Relaxed point defects in YBO3 (C2/c)

Each is one defect in a periodic cell, named by the atoms that it adds and removes. Nearby atoms may have rearranged, and its site needn't be the most stable one. Unless it was free, the lattice is the bulk crystal's, which may come from another functional.

One interstitial H atom (B12HO36Y12, net moment 1 μB), relaxed in r2SCAN with the lattice free:
61
Lattice="11.341 -0.0002 0.0077 -11.3411 6.5601 -0.0071 -9.3898 9.8408 8.7979" pbc="T T T"
Y 2.847 1.604 0.013
Y -0.965 1.657 0.011
Y 0.985 4.846 0.007
Y -6.631 4.932 0.015
Y -2.826 4.896 0.004
O -4.619 3.861 0.911
O -10.311 7.15 0.903
O -0.938 3.693 0.962
O 2.74 3.819 0.994
O -6.572 6.974 0.954
O -2.931 7.136 0.99
B 3.385 3.473 2.241
B 6.124 3.499 2.185
O 4.747 4.117 2.213
B -0.923 4.414 2.208
O -2.152 5.279 2.225
O 0.302 5.29 2.192
H 2.859 5.979 2.2
B -2.296 6.777 2.236
B 0.432 6.789 2.18
O -0.933 7.414 2.208
B -6.563 7.689 2.206
O -7.8 8.541 2.224
O -5.344 8.565 2.19
O 6.756 3.866 3.43
O 1.065 7.157 3.428
O -12.24 10.254 3.448
O -6.533 6.971 3.455
O -2.896 7.13 3.505
O -8.565 10.378 3.502
Y 4.799 4.93 4.407
Y -8.494 8.123 4.41
Y -4.681 8.172 4.413
Y -0.878 8.216 4.404
Y -14.165 11.413 4.409
Y -10.355 11.447 4.399
O -6.476 9.207 5.317
O -12.146 12.489 5.307
O 2.874 6.084 5.357
O -10.456 9.205 5.39
O -2.801 9.374 5.363
O -16.127 12.483 5.391
O -4.007 7.783 6.63
O -1.55 7.784 6.59
B -2.779 8.653 6.609
O -8.449 8.932 6.607
B -9.818 9.565 6.634
B -7.082 9.563 6.581
O -9.677 11.063 6.62
O -7.22 11.061 6.591
B -8.448 11.929 6.603
O -14.118 12.216 6.602
B -15.489 12.845 6.633
B -12.75 12.848 6.573
O -6.445 9.202 7.83
O -12.112 12.489 7.817
O -8.429 12.657 7.845
O 0.921 9.211 7.908
O -2.756 9.373 7.854
O -4.749 12.489 7.907
Y -2.73 11.412 8.801
